Relaxed structures from a DFT study of the gas-phase abstraction WO2Cl2 + H → WO2Cl + HCl

They can include metastable forms and fragments. Learned potentials proposed many of the starting structures.

The products' complex (2 Cl, 1 H, 2 O and 1 W atoms, doublet), relaxed in ωB97X-D3(BJ):
6
pbc="F F F"
W -0.55 -0.088 -0.571
Cl 0.208 -1.618 1.02
Cl 1.163 1.385 0.624
O -2.181 0.362 -0.377
O -0.172 -0.515 -2.176
H 1.532 0.475 1.479

The reactants' complex (2 Cl, 1 H, 2 O and 1 W atoms, doublet), relaxed in ωB97X-D3(BJ):
6
pbc="F F F"
W 0.593 0.179 0.045
Cl -0.751 1.794 0.859
Cl 0.119 -0.376 -2.087
O 2.193 0.705 0.13
O 0.478 -1.193 1.021
H -2.631 -1.109 0.032
